Relaxed structures from a DFT study of an adlayer of acac on Cu(111)

They can include metastable forms and reference structures, such as a clean host or a free molecule. Learned potentials proposed many of the starting structures, and made any amorphous part.

A slab (C30Cu100H42O12), relaxed in rev-vdW-DF2 with the first 50 atoms held:
184
Lattice="12.7551 0 0 -6.3776 11.0463 0 0 0 27.5" pbc="T T F"
Cu 1.275 0.736 6
Cu 3.826 0.736 6
Cu 6.378 0.736 6
Cu 8.929 0.736 6
Cu 11.48 0.736 6
Cu 0 2.946 6
Cu 2.551 2.946 6
Cu 5.102 2.946 6
Cu 7.653 2.946 6
Cu 10.204 2.946 6
Cu -1.276 5.155 6
Cu 1.275 5.155 6
Cu 3.826 5.155 6
Cu 6.378 5.155 6
Cu 8.929 5.155 6
Cu -2.551 7.364 6
Cu 0 7.364 6
Cu 2.551 7.364 6
Cu 5.102 7.364 6
Cu 7.653 7.364 6
Cu -3.827 9.573 6
Cu -1.276 9.573 6
Cu 1.275 9.573 6
Cu 3.826 9.573 6
Cu 6.378 9.573 6
Cu 0 0 8.083
Cu 2.551 0 8.083
Cu 5.102 0 8.083
Cu 7.653 0 8.083
Cu 10.204 0 8.083
Cu -1.276 2.209 8.083
Cu 1.276 2.209 8.083
Cu 3.826 2.209 8.083
Cu 6.378 2.209 8.083
Cu 8.929 2.209 8.083
Cu -2.551 4.418 8.083
Cu 0 4.418 8.083
Cu 2.551 4.418 8.083
Cu 5.102 4.418 8.083
Cu 7.653 4.418 8.083
Cu -3.827 6.628 8.083
Cu -1.276 6.628 8.083
Cu 1.275 6.628 8.083
Cu 3.826 6.628 8.083
Cu 6.378 6.628 8.083
Cu -5.102 8.837 8.083
Cu -2.551 8.837 8.083
Cu 0 8.837 8.083
Cu 2.551 8.837 8.083
Cu 5.102 8.837 8.083
Cu 0.005 1.474 10.135
Cu 7.632 1.494 10.122
Cu 10.194 1.487 10.129
Cu -3.819 8.1 10.133
Cu 3.794 8.092 10.12
Cu 6.374 8.134 10.143
Cu -2.56 10.313 10.123
Cu 0.018 10.297 10.15
Cu 2.512 10.3 10.145
Cu 5.108 10.295 10.145
Cu 2.539 1.487 10.189
Cu 5.081 1.476 10.15
Cu -1.295 3.692 10.15
Cu 1.287 3.689 10.179
Cu 3.815 3.68 10.173
Cu 6.364 3.719 10.177
Cu 8.914 3.691 10.172
Cu -2.551 5.88 10.151
Cu -0.002 5.901 10.193
Cu 2.525 5.9 10.157
Cu 5.112 5.885 10.161
Cu 7.634 5.884 10.175
Cu -1.269 8.076 10.172
Cu -5.118 10.309 10.158
Cu 1.252 8.127 10.27
Cu 6.374 0.702 12.147
Cu 8.905 0.732 12.122
Cu 11.424 0.724 12.129
Cu -0.044 2.841 12.147
Cu 5.095 7.432 12.121
Cu 7.619 7.416 12.14
Cu -1.254 9.57 12.145
Cu 3.794 9.586 12.126
Cu 3.87 0.715 12.194
Cu 1.19 0.753 12.185
Cu 5.081 2.894 12.191
Cu 7.653 2.889 12.187
Cu -1.319 5.146 12.201
Cu 3.871 5.13 12.153
Cu 8.881 5.107 12.198
Cu 1.289 5.162 12.21
Cu -2.552 7.418 12.192
Cu 2.566 7.441 12.228
Cu -3.835 9.516 12.154
Cu 2.581 2.945 12.322
Cu 10.155 2.913 12.253
Cu -0.004 7.387 12.335
Cu 6.371 5.258 12.384
Cu 6.341 9.596 12.369
Cu 1.259 9.642 12.595
O -0.031 4.143 13.627
O -3.914 11.017 13.627
O 6.397 3.536 13.711
O 2.897 6.028 13.693
O -2.924 6.128 13.709
H 9.327 0.782 14.224
O 6.413 6.271 14.335
O 0.029 6.824 14.288
H 3.729 10.207 14.273
O 2.869 3.186 14.455
O 6.216 9.895 14.47
O 9.701 3.388 14.591
O 1.064 9.97 14.666
H 6.386 1.245 14.807
H -1.613 10.524 14.813
H 0.752 1.966 14.922
C -0.026 3.944 14.929
H 4.255 8.008 14.927
H -3.882 8.293 14.861
C -3.703 10.917 14.92
C 3.217 10.973 14.885
H 4.305 1.176 15.002
H -1.021 2.068 14.976
C 6.487 3.381 15.01
C 3.188 6.169 14.963
C -3.04 6.363 14.994
H -2.112 8.278 14.995
H 2.488 8.154 15.071
C 4.065 0.157 15.338
C -0.092 2.517 15.364
C 3.359 7.577 15.412
C -3.034 7.804 15.371
H 7.853 1.885 15.54
C 6.761 2.006 15.501
C 6.471 5.819 15.518
C 0.058 6.377 15.469
C 1.95 10.43 15.482
H 10.311 0.308 15.618
C 3.061 3.731 15.581
C 6.724 10.191 15.588
C 9.659 3.959 15.71
C 0.036 4.992 15.814
C 3.287 5.112 15.84
C -4.688 10.593 15.835
C 6.447 4.448 15.884
C 9.606 5.367 15.939
H 0.03 8.384 16.236
H 7.064 7.73 16.284
H 4.247 0.049 16.411
H 6.369 1.818 16.51
H -0.06 2.416 16.458
H 3.446 7.672 16.503
H -3.111 7.973 16.453
C 6.577 6.819 16.644
C 0.104 7.358 16.605
H 4.938 9.536 16.638
H 2.459 1.949 16.651
H 9.747 2.047 16.742
C 3.051 2.854 16.82
C 5.846 10.116 16.827
H 6.513 4.218 16.949
H 0.051 4.754 16.88
H 3.483 5.372 16.881
C 1.873 10.503 16.883
H -4.383 10.627 16.882
C 9.688 3.115 16.977
H -3.205 5.689 16.98
H 5.565 7.083 16.988
H 11.933 0.091 17.126
H 4.081 2.548 17.066
H 1.045 7.24 17.169
H -0.715 7.165 17.317
H 2.803 10.813 17.364
H 7.128 6.41 17.502
O -0.432 10.216 17.45
H 8.784 3.297 17.58
H 10.552 3.402 17.597
H 2.654 3.402 17.686
H 6.397 9.682 17.674
C 0.755 10.4 17.777
C 1.065 10.616 19.258
H 7.128 0.587 19.546
H 2.13 10.502 19.504
H 0.468 9.912 19.854

A slab (C35Cu100H49O14), relaxed in rev-vdW-DF2 with the first 50 atoms held:
198
Lattice="12.7551 0 0 -6.3776 11.0463 0 0 0 27.5" pbc="T T F"
Cu 1.275 0.736 6
Cu 3.826 0.736 6
Cu 6.378 0.736 6
Cu 8.929 0.736 6
Cu 11.48 0.736 6
Cu 0 2.946 6
Cu 2.551 2.946 6
Cu 5.102 2.946 6
Cu 7.653 2.946 6
Cu 10.204 2.946 6
Cu -1.276 5.155 6
Cu 1.275 5.155 6
Cu 3.826 5.155 6
Cu 6.378 5.155 6
Cu 8.929 5.155 6
Cu -2.551 7.364 6
Cu 0 7.364 6
Cu 2.551 7.364 6
Cu 5.102 7.364 6
Cu 7.653 7.364 6
Cu -3.827 9.573 6
Cu -1.276 9.573 6
Cu 1.275 9.573 6
Cu 3.826 9.573 6
Cu 6.378 9.573 6
Cu 0 0 8.083
Cu 2.551 0 8.083
Cu 5.102 0 8.083
Cu 7.653 0 8.083
Cu 10.204 0 8.083
Cu -1.276 2.209 8.083
Cu 1.276 2.209 8.083
Cu 3.826 2.209 8.083
Cu 6.378 2.209 8.083
Cu 8.929 2.209 8.083
Cu -2.551 4.418 8.083
Cu 0 4.418 8.083
Cu 2.551 4.418 8.083
Cu 5.102 4.418 8.083
Cu 7.653 4.418 8.083
Cu -3.827 6.628 8.083
Cu -1.276 6.628 8.083
Cu 1.275 6.628 8.083
Cu 3.826 6.628 8.083
Cu 6.378 6.628 8.083
Cu -5.102 8.837 8.083
Cu -2.551 8.837 8.083
Cu 0 8.837 8.083
Cu 2.551 8.837 8.083
Cu 5.102 8.837 8.083
Cu -0.004 1.481 10.123
Cu 10.178 1.46 10.136
Cu 8.902 3.678 10.09
Cu -2.537 5.884 10.142
Cu -0.026 5.884 10.144
Cu 7.611 5.881 10.135
Cu -3.82 8.109 10.099
Cu 1.289 8.094 10.124
Cu 3.831 8.107 10.109
Cu -0.049 10.311 10.15
Cu 2.539 10.346 10.145
Cu 2.562 1.481 10.195
Cu 5.071 1.491 10.206
Cu 7.652 1.455 10.175
Cu -1.27 3.709 10.166
Cu 1.295 3.663 10.158
Cu 6.337 3.69 10.2
Cu 2.576 5.882 10.16
Cu 5.092 5.874 10.194
Cu -1.285 8.146 10.158
Cu 6.382 8.132 10.156
Cu -5.111 10.306 10.18
Cu -2.544 10.329 10.247
Cu 5.149 10.294 10.189
Cu 3.828 3.676 10.252
Cu 11.425 0.767 12.132
Cu 7.655 2.944 12.138
Cu 10.161 2.956 12.094
Cu 8.916 5.133 12.101
Cu 1.237 5.177 12.112
Cu -2.546 7.341 12.118
Cu 7.678 7.27 12.092
Cu -0.005 7.384 12.12
Cu 5.16 7.446 12.113
Cu 1.25 9.593 12.112
Cu 3.788 9.617 12.117
Cu 1.24 0.677 12.152
Cu 6.365 0.707 12.163
Cu -0.1 3.001 12.171
Cu 2.507 7.428 12.165
Cu -3.816 9.573 12.179
Cu 3.794 0.723 12.35
Cu 2.567 2.961 12.304
Cu 3.833 5.124 12.305
Cu 6.371 5.168 12.344
Cu 8.928 0.753 12.426
Cu 5.13 2.921 12.355
Cu -1.314 5.193 12.401
Cu -1.309 9.527 12.485
Cu 6.246 9.677 12.599
O 0.972 2.088 13.595
O 3.901 6.936 13.597
O -4.938 8.572 13.569
H 9.834 3.227 13.963
H 1.013 9.789 14.022
O 2.991 4.192 14.071
H -0.098 7.411 14.11
O 5.712 2.567 14.239
H 1.041 5.998 14.218
O 3.418 0.752 14.323
H 8.034 3.106 14.263
H 6.481 0.233 14.44
O 9.242 0.679 14.419
O -1.559 5.231 14.4
O 6.369 5.449 14.369
H -2.754 7.445 14.527
O -1.543 9.212 14.499
H 8.654 6.263 14.568
O 5.849 10.194 14.578
C 9.041 3.036 14.727
H 2.169 8.355 14.749
C 0.327 6.632 14.783
C 4.03 7.355 14.849
C -4.648 8.29 14.836
C 0.745 1.986 14.895
H -0.898 3.36 14.904
H 3.559 9.429 14.922
C 0.507 10.336 14.858
H 11.467 1.628 14.976
C -3.697 7.177 15.034
C 9.221 1.653 15.273
C -0.594 2.402 15.346
C 3.205 4.076 15.34
C -0.809 5.806 15.288
C 3.135 8.46 15.251
C -0.619 9.502 15.359
C 2.921 0.887 15.476
C 5.412 2.787 15.463
H 9.164 3.844 15.459
C 6.027 5.937 15.486
H 0.862 7.153 15.579
H 1.285 10.54 15.599
C 4.951 6.84 15.725
C 6.392 9.867 15.68
C 1.654 1.465 15.771
C 7.495 8.984 15.849
H 1.168 4.454 15.917
C 4.297 3.472 15.96
H -3.462 6.99 16.084
H 6.743 1.286 16.26
C 2.181 4.653 16.275
H 2.315 5.744 16.336
H 2.988 8.536 16.334
H -0.679 2.453 16.437
H 4.722 0.362 16.532
C 6.351 2.271 16.517
H 7.722 5.013 16.486
H 7.213 2.944 16.598
C 3.641 0.345 16.664
C 9.352 1.582 16.665
C 6.832 5.599 16.715
C -0.89 5.683 16.674
H 4.888 7.223 16.746
C -0.507 9.145 16.709
H 11.605 0.262 16.776
H 1.365 1.474 16.821
H -3.027 10.332 16.781
H -4.929 8.768 16.864
C 5.75 10.362 16.947
H 4.249 3.502 17.049
H 9.462 2.562 17.13
H 0.454 9.429 17.145
O 9.771 4.662 17.171
H -0.07 6.162 17.209
H 7.151 6.522 17.222
H 2.282 4.242 17.288
H 4.985 9.635 17.269
O 2.482 10.387 17.343
H 6.196 5.053 17.428
H 5.874 2.224 17.504
C -1.852 5.042 17.52
O -2.656 8.426 17.491
C 9.22 0.507 17.602
H 3.361 0.879 17.583
C -1.437 8.612 17.666
H 6.487 10.458 17.757
C -1.442 4.806 18.967
H 0.17 7.997 19.031
C 9.532 0.856 19.053
H -1.336 3.719 19.12
C -0.858 8.389 19.059
H -0.497 5.291 19.243
H 10.58 0.582 19.267
H 9.412 1.927 19.269
H -2.245 5.149 19.635
H -1.511 7.719 19.63
H -0.816 9.36 19.581
H 8.894 0.259 19.719

A slab (C35Cu100H49O14), relaxed in rev-vdW-DF2 with the first 50 atoms held:
198
Lattice="12.7551 0 0 -6.3776 11.0463 0 0 0 27.5" pbc="T T F"
Cu 1.275 0.736 6
Cu 3.826 0.736 6
Cu 6.378 0.736 6
Cu 8.929 0.736 6
Cu 11.48 0.736 6
Cu 0 2.946 6
Cu 2.551 2.946 6
Cu 5.102 2.946 6
Cu 7.653 2.946 6
Cu 10.204 2.946 6
Cu -1.276 5.155 6
Cu 1.275 5.155 6
Cu 3.826 5.155 6
Cu 6.378 5.155 6
Cu 8.929 5.155 6
Cu -2.551 7.364 6
Cu 0 7.364 6
Cu 2.551 7.364 6
Cu 5.102 7.364 6
Cu 7.653 7.364 6
Cu -3.827 9.573 6
Cu -1.276 9.573 6
Cu 1.275 9.573 6
Cu 3.826 9.573 6
Cu 6.378 9.573 6
Cu 0 0 8.083
Cu 2.551 0 8.083
Cu 5.102 0 8.083
Cu 7.653 0 8.083
Cu 10.204 0 8.083
Cu -1.276 2.209 8.083
Cu 1.276 2.209 8.083
Cu 3.826 2.209 8.083
Cu 6.378 2.209 8.083
Cu 8.929 2.209 8.083
Cu -2.551 4.418 8.083
Cu 0 4.418 8.083
Cu 2.551 4.418 8.083
Cu 5.102 4.418 8.083
Cu 7.653 4.418 8.083
Cu -3.827 6.628 8.083
Cu -1.276 6.628 8.083
Cu 1.275 6.628 8.083
Cu 3.826 6.628 8.083
Cu 6.378 6.628 8.083
Cu -5.102 8.837 8.083
Cu -2.551 8.837 8.083
Cu 0 8.837 8.083
Cu 2.551 8.837 8.083
Cu 5.102 8.837 8.083
Cu 1.274 3.666 10.137
Cu 8.907 3.672 10.092
Cu -2.536 5.882 10.143
Cu -0.036 5.894 10.136
Cu 2.579 5.888 10.137
Cu 7.615 5.873 10.128
Cu -3.823 8.113 10.101
Cu 1.292 8.092 10.128
Cu 3.835 8.113 10.111
Cu 2.543 10.346 10.147
Cu 0.004 1.478 10.176
Cu 2.545 1.466 10.181
Cu 5.077 1.509 10.223
Cu 7.665 1.453 10.159
Cu 10.197 1.456 10.161
Cu -1.269 3.708 10.171
Cu 3.843 3.676 10.186
Cu 6.327 3.68 10.233
Cu 5.107 5.881 10.169
Cu -1.28 8.145 10.16
Cu 6.38 8.145 10.163
Cu -5.115 10.325 10.219
Cu -2.543 10.318 10.204
Cu -0.041 10.311 10.15
Cu 5.143 10.317 10.199
Cu 7.652 2.928 12.137
Cu 10.17 2.967 12.097
Cu 8.926 5.129 12.099
Cu 1.247 5.185 12.088
Cu 7.669 7.25 12.084
Cu -2.536 7.338 12.116
Cu 0.005 7.382 12.128
Cu 5.15 7.414 12.121
Cu 1.27 9.589 12.117
Cu 3.799 9.6 12.12
Cu 6.392 0.719 12.159
Cu 11.439 0.769 12.212
Cu -0.033 3.041 12.218
Cu 2.512 2.983 12.171
Cu 3.836 5.118 12.203
Cu 2.523 7.412 12.17
Cu -3.779 9.56 12.167
Cu 3.874 0.733 12.261
Cu 1.225 0.79 12.263
Cu 6.376 5.131 12.324
Cu 8.946 0.744 12.414
Cu -1.303 5.194 12.425
Cu -1.274 9.548 12.45
Cu 6.294 9.634 12.474
Cu 5.237 2.835 12.778
O 3.904 6.81 13.619
O -4.865 8.539 13.554
O 2.508 0.563 13.848
O 3.569 3.627 13.826
O -0.074 1.897 13.892
H 9.905 3.173 13.99
H 1.035 9.702 14.027
H 0.935 6.23 14.097
H 8.074 3.152 14.189
H -0.288 7.55 14.15
O 6.353 5.303 14.347
O 9.251 0.668 14.409
O -1.494 5.194 14.438
H 6.663 0.227 14.485
O -1.531 9.284 14.463
O 5.8 10.032 14.451
H 8.708 6.203 14.57
H -2.735 7.422 14.573
O 5.916 2.307 14.735
C 9.054 3.029 14.701
H 1.303 4.28 14.836
C 0.241 6.783 14.756
C -4.66 8.214 14.825
H 2.228 8.282 14.761
C 4.052 7.224 14.871
H 3.638 9.312 14.946
C 0.582 10.28 14.872
C 2.391 0.741 15.129
C 3.359 3.77 15.113
C -3.684 7.127 15.052
C 0.194 1.958 15.159
C 9.135 1.639 15.253
C -0.8 5.867 15.301
C 3.188 8.356 15.275
H 9.168 3.832 15.44
C -0.624 9.558 15.354
H 4.433 0.406 15.547
H -1.291 3.446 15.538
C 2.126 4.485 15.534
H 2.333 5.564 15.526
C 6.002 5.738 15.483
H 0.802 7.304 15.534
C 6.281 9.712 15.582
H 1.367 10.403 15.624
C 1.313 1.371 15.742
C 4.95 6.663 15.746
C 7.386 8.845 15.813
C 5.399 2.547 15.869
C 3.46 0.226 16.003
C -0.73 2.673 16.066
C 4.228 3.314 16.079
H -3.482 6.938 16.107
H -3.042 10.182 16.099
H 3.031 8.432 16.356
H 11.292 1.96 16.474
H 7.5 4.518 16.455
H 4.84 10.977 16.541
H 1.822 4.214 16.552
C 9.117 1.574 16.655
C 6.801 5.322 16.691
C -0.899 5.827 16.693
C -0.618 9.305 16.73
H 1.387 1.473 16.825
H 4.893 7.021 16.776
H 7.651 8.621 16.845
C 5.571 10.213 16.811
H 6.354 0.93 16.926
H -0.193 3.108 16.917
H 3.413 0.663 17.007
C 6.029 1.961 17.107
H 9.17 2.561 17.116
H 3.921 3.472 17.114
H 7.393 6.176 17.055
O 9.813 4.693 17.168
H -0.131 6.403 17.212
H 0.332 9.569 17.2
H 5.028 9.385 17.293
H 6.923 2.538 17.378
O -2.797 8.578 17.429
O 2.452 10.344 17.358
H 6.132 5.025 17.512
C -1.876 5.216 17.546
H 6.294 10.597 17.545
C 9.037 0.502 17.605
C -1.608 8.85 17.67
H 5.329 1.98 17.954
C -1.587 5.221 19.041
C 9.232 0.911 19.061
C -1.121 8.8 19.115
H 9.018 1.973 19.244
H -0.118 8.355 19.199
H 10.285 0.728 19.336
H -0.64 5.706 19.308
H -1.57 4.177 19.393
H -1.044 9.83 19.502
H -2.415 5.724 19.563
H 8.609 0.277 19.707
H -1.838 8.247 19.732

A slab (C35Cu100H49O14), relaxed in rev-vdW-DF2 with the first 50 atoms held:
198
Lattice="12.7551 0 0 -6.3776 11.0463 0 0 0 27.5" pbc="T T F"
Cu 1.275 0.736 6
Cu 3.826 0.736 6
Cu 6.378 0.736 6
Cu 8.929 0.736 6
Cu 11.48 0.736 6
Cu 0 2.946 6
Cu 2.551 2.946 6
Cu 5.102 2.946 6
Cu 7.653 2.946 6
Cu 10.204 2.946 6
Cu -1.276 5.155 6
Cu 1.275 5.155 6
Cu 3.826 5.155 6
Cu 6.378 5.155 6
Cu 8.929 5.155 6
Cu -2.551 7.364 6
Cu 0 7.364 6
Cu 2.551 7.364 6
Cu 5.102 7.364 6
Cu 7.653 7.364 6
Cu -3.827 9.573 6
Cu -1.276 9.573 6
Cu 1.275 9.573 6
Cu 3.826 9.573 6
Cu 6.378 9.573 6
Cu 0 0 8.083
Cu 2.551 0 8.083
Cu 5.102 0 8.083
Cu 7.653 0 8.083
Cu 10.204 0 8.083
Cu -1.276 2.209 8.083
Cu 1.276 2.209 8.083
Cu 3.826 2.209 8.083
Cu 6.378 2.209 8.083
Cu 8.929 2.209 8.083
Cu -2.551 4.418 8.083
Cu 0 4.418 8.083
Cu 2.551 4.418 8.083
Cu 5.102 4.418 8.083
Cu 7.653 4.418 8.083
Cu -3.827 6.628 8.083
Cu -1.276 6.628 8.083
Cu 1.275 6.628 8.083
Cu 3.826 6.628 8.083
Cu 6.378 6.628 8.083
Cu -5.102 8.837 8.083
Cu -2.551 8.837 8.083
Cu 0 8.837 8.083
Cu 2.551 8.837 8.083
Cu 5.102 8.837 8.083
Cu 8.919 3.675 10.095
Cu -2.525 5.875 10.147
Cu 7.616 5.877 10.135
Cu -3.819 8.102 10.097
Cu 1.29 8.089 10.127
Cu 3.832 8.104 10.108
Cu -0.041 10.305 10.145
Cu 2.542 10.347 10.143
Cu -0.006 1.487 10.16
Cu 2.552 1.481 10.175
Cu 5.082 1.487 10.179
Cu 7.663 1.455 10.167
Cu 10.189 1.461 10.157
Cu -1.256 3.703 10.205
Cu 1.277 3.658 10.184
Cu 3.829 3.674 10.22
Cu 6.345 3.688 10.196
Cu -0.018 5.875 10.16
Cu 2.568 5.876 10.16
Cu 5.095 5.871 10.184
Cu -1.278 8.136 10.156
Cu 6.383 8.137 10.157
Cu -5.116 10.316 10.179
Cu -2.546 10.317 10.198
Cu 5.138 10.31 10.182
Cu 7.662 2.939 12.134
Cu 10.167 2.959 12.117
Cu 8.928 5.132 12.107
Cu -2.538 7.333 12.116
Cu 7.681 7.26 12.094
Cu 0.003 7.373 12.129
Cu 5.161 7.426 12.109
Cu -3.792 9.572 12.147
Cu 1.263 9.589 12.108
Cu 3.789 9.605 12.11
Cu 6.383 0.715 12.151
Cu 1.204 0.753 12.176
Cu 11.436 0.771 12.187
Cu 1.236 5.167 12.152
Cu 2.513 7.414 12.164
Cu 3.844 0.713 12.253
Cu 2.542 2.946 12.27
Cu 5.125 2.915 12.315
Cu -0.028 2.972 12.28
Cu 3.844 5.109 12.271
Cu 6.38 5.153 12.34
Cu 8.943 0.748 12.429
Cu -1.294 9.544 12.424
Cu 6.289 9.651 12.435
Cu -1.313 5.185 12.465
O -4.905 8.6 13.537
O 3.91 6.886 13.589
O 2.401 1.031 13.783
H 9.936 3.204 14.035
O 2.807 4.182 13.982
H 0.996 9.681 14.017
H -0.282 7.535 14.077
O -0.267 2.441 14.172
O 5.51 2.497 14.226
H 8.102 3.132 14.195
H 0.917 6.179 14.242
H 6.644 0.241 14.36
O 9.272 0.675 14.428
O 6.357 5.373 14.37
O -1.573 9.32 14.433
O 5.783 10.193 14.365
O -1.579 5.247 14.476
H 8.683 6.322 14.571
C 9.076 3.034 14.727
H -2.785 7.558 14.729
H 2.175 8.278 14.743
C 0.185 6.808 14.781
C 4.045 7.315 14.838
C -4.727 8.321 14.825
C 0.544 10.316 14.819
H 3.538 9.386 14.863
C 2.309 1.052 15.089
C -3.768 7.237 15.108
C 3.143 8.419 15.229
H 4.341 0.534 15.309
C 9.179 1.644 15.279
C 3.04 4.128 15.259
C -0.922 5.963 15.328
C -0.684 9.646 15.326
C 0.112 2.287 15.379
C 5.199 2.758 15.438
H 9.149 3.84 15.468
C 6.01 5.861 15.485
C 6.233 9.88 15.512
H 0.696 7.39 15.551
H 1.322 10.473 15.571
C 4.959 6.796 15.716
C 3.399 0.401 15.84
C 1.272 1.619 15.806
H 1.039 4.676 15.805
C 7.319 9.003 15.779
C 4.112 3.515 15.899
H -3.179 10.365 15.887
H -1.526 3.482 16.078
C 2.06 4.814 16.164
H 2.271 5.894 16.183
H -3.664 7.028 16.173
H 6.322 1.141 16.316
H 3.006 8.522 16.311
H 11.156 0.113 16.419
C 6.084 2.191 16.511
H 7.036 2.733 16.524
C -0.738 2.847 16.476
H 7.649 4.864 16.502
C 9.147 1.577 16.68
C 6.778 5.48 16.723
C -1.096 6.047 16.713
H 4.899 7.178 16.736
C -0.716 9.508 16.715
C 5.492 10.388 16.714
H 7.563 8.8 16.821
H 3.474 0.774 16.869
H 1.397 1.574 16.89
H 11.557 2.031 17.049
H 4.062 3.59 16.985
H 9.2 2.56 17.148
H -0.121 3.422 17.181
H 2.132 4.442 17.194
O 9.709 4.772 17.226
H 7.122 6.385 17.246
H -0.373 6.696 17.209
H 4.924 9.565 17.176
H 0.22 9.811 17.188
O 2.39 10.352 17.347
H 6.11 4.95 17.42
O -2.901 8.79 17.411
H 5.629 2.271 17.507
H 6.194 10.764 17.473
C 8.99 0.504 17.617
C -2.076 5.471 17.583
C -1.737 9.141 17.664
C 9.11 0.893 19.086
C -1.93 5.761 19.069
C -1.306 9.293 19.12
H 9.005 1.973 19.259
H -0.943 6.157 19.343
H -0.338 8.803 19.31
H -1.167 10.363 19.349
H 10.105 0.583 19.45
H -2.693 6.504 19.352
H -2.135 4.842 19.634
H 8.365 0.339 19.673
H -2.075 8.884 19.785

A slab (C35Cu100H49O14), relaxed in rev-vdW-DF2 with the first 50 atoms held:
198
Lattice="12.7551 0 0 -6.3776 11.0463 0 0 0 27.5" pbc="T T F"
Cu 1.275 0.736 6
Cu 3.826 0.736 6
Cu 6.378 0.736 6
Cu 8.929 0.736 6
Cu 11.48 0.736 6
Cu 0 2.946 6
Cu 2.551 2.946 6
Cu 5.102 2.946 6
Cu 7.653 2.946 6
Cu 10.204 2.946 6
Cu -1.276 5.155 6
Cu 1.275 5.155 6
Cu 3.826 5.155 6
Cu 6.378 5.155 6
Cu 8.929 5.155 6
Cu -2.551 7.364 6
Cu 0 7.364 6
Cu 2.551 7.364 6
Cu 5.102 7.364 6
Cu 7.653 7.364 6
Cu -3.827 9.573 6
Cu -1.276 9.573 6
Cu 1.275 9.573 6
Cu 3.826 9.573 6
Cu 6.378 9.573 6
Cu 0 0 8.083
Cu 2.551 0 8.083
Cu 5.102 0 8.083
Cu 7.653 0 8.083
Cu 10.204 0 8.083
Cu -1.276 2.209 8.083
Cu 1.276 2.209 8.083
Cu 3.826 2.209 8.083
Cu 6.378 2.209 8.083
Cu 8.929 2.209 8.083
Cu -2.551 4.418 8.083
Cu 0 4.418 8.083
Cu 2.551 4.418 8.083
Cu 5.102 4.418 8.083
Cu 7.653 4.418 8.083
Cu -3.827 6.628 8.083
Cu -1.276 6.628 8.083
Cu 1.275 6.628 8.083
Cu 3.826 6.628 8.083
Cu 6.378 6.628 8.083
Cu -5.102 8.837 8.083
Cu -2.551 8.837 8.083
Cu 0 8.837 8.083
Cu 2.551 8.837 8.083
Cu 5.102 8.837 8.083
Cu -0.01 1.475 10.148
Cu 1.293 3.664 10.126
Cu 8.921 3.67 10.099
Cu -0.028 5.885 10.14
Cu 2.578 5.886 10.139
Cu 7.626 5.867 10.131
Cu -3.821 8.102 10.114
Cu 1.28 8.085 10.134
Cu 3.829 8.113 10.112
Cu 6.378 8.118 10.128
Cu 7.668 1.447 10.16
Cu 10.205 1.445 10.203
Cu 2.574 1.474 10.16
Cu 5.085 1.499 10.232
Cu -1.282 3.71 10.157
Cu 3.854 3.667 10.2
Cu 6.341 3.675 10.23
Cu -2.521 5.898 10.185
Cu 5.108 5.873 10.165
Cu -1.304 8.134 10.197
Cu -5.102 10.317 10.156
Cu -2.54 10.328 10.224
Cu -0.046 10.295 10.158
Cu 2.532 10.337 10.157
Cu 5.119 10.337 10.181
Cu 7.692 2.918 12.136
Cu -0.009 3.001 12.149
Cu 10.19 2.973 12.125
Cu 8.939 5.122 12.118
Cu 1.248 5.166 12.098
Cu 7.616 7.28 12.095
Cu -0.016 7.353 12.147
Cu 5.143 7.407 12.109
Cu 1.253 9.557 12.138
Cu 3.797 9.601 12.122
Cu 6.406 0.687 12.157
Cu 1.31 0.799 12.16
Cu 2.488 2.957 12.205
Cu 3.829 5.128 12.195
Cu -2.569 7.319 12.22
Cu 2.517 7.401 12.179
Cu -3.841 9.596 12.16
Cu 6.358 9.571 12.22
Cu 3.842 0.719 12.321
Cu 11.523 0.775 12.295
Cu 6.4 5.138 12.317
Cu 8.951 0.724 12.403
Cu -1.27 5.147 12.495
Cu -1.3 9.522 12.47
Cu 5.242 2.859 12.565
O 3.962 6.792 13.618
O -4.138 8.146 13.588
O 3.668 3.684 13.732
H -5.161 11.039 13.753
H 10.148 3.057 14.028
H 1.022 6.337 14.131
H 0.948 9.595 14.079
O 11.881 1.406 14.158
H -0.402 7.427 14.242
O 5.979 9.445 14.168
O 3.704 0.66 14.332
H 8.316 3.099 14.266
O 6.489 5.314 14.328
H 6.603 0.171 14.417
O 9.194 0.554 14.373
C 1.381 0.871 14.435
O 6.051 2.352 14.484
O -1.192 4.902 14.53
O -1.632 9.26 14.491
C 9.3 2.917 14.743
H 9.268 5.92 14.774
C 0.265 6.755 14.822
H 2.259 8.186 14.813
C 0.184 1.457 14.883
H 1.412 4.166 14.902
C 4.104 7.151 14.887
C -4.268 7.875 14.878
C 0.493 10.245 14.872
C 3.5 3.768 15.033
H 3.653 9.223 14.993
C 2.677 0.748 15.058
C 9.342 1.502 15.237
H -2.332 7.203 15.211
C 3.223 8.259 15.321
C 6.457 9.291 15.339
H 2.426 5.549 15.376
C -0.583 5.662 15.38
C -3.35 6.836 15.376
C -0.74 9.578 15.373
H 9.479 3.672 15.519
C 2.281 4.469 15.505
C 6.093 5.686 15.47
C 5.572 2.513 15.645
H 0.749 7.357 15.595
H 1.269 10.399 15.627
C 5.004 6.566 15.748
C 7.574 8.506 15.692
H -0.517 3.153 15.939
C 4.39 3.246 15.939
H 4.991 10.662 16.117
C 0.023 2.224 16.16
H 7.671 4.531 16.418
H -3.472 6.604 16.435
H 3.074 8.319 16.404
C 2.839 0.49 16.518
C 5.719 9.932 16.483
C 9.526 1.382 16.623
H 2.079 4.289 16.567
H -3.539 10.429 16.63
H 0.967 2.449 16.66
C 6.872 5.229 16.683
H 6.083 0.792 16.802
H -0.623 1.646 16.837
C 6.263 1.88 16.816
H 7.35 2.016 16.755
C -0.613 5.585 16.777
H 4.918 6.873 16.793
H 7.72 8.345 16.759
C -0.723 9.334 16.756
H 3.809 0.833 16.89
H 4.129 3.361 16.991
H 2.025 0.883 17.134
H 9.769 2.332 17.1
H 5.18 9.171 17.069
H 7.321 6.098 17.186
H 0.246 9.557 17.208
H 6.437 10.407 17.169
O 10.17 4.367 17.328
H 0.118 6.225 17.275
O 2.47 10.234 17.309
H 6.194 4.764 17.414
C 9.361 0.299 17.548
O -2.917 8.719 17.489
C -1.505 4.892 17.66
C -1.697 8.863 17.696
H 5.892 2.274 17.772
C 9.849 0.574 18.967
H 10.872 0.173 19.073
C -1.096 4.819 19.125
H -0.108 8.33 19.12
C -1.171 8.607 19.105
H 9.88 1.646 19.205
H -0.776 3.785 19.34
H -0.272 5.496 19.385
H -1.778 7.828 19.583
H 9.212 0.041 19.685
H -1.284 9.531 19.697
H -1.967 5.027 19.762
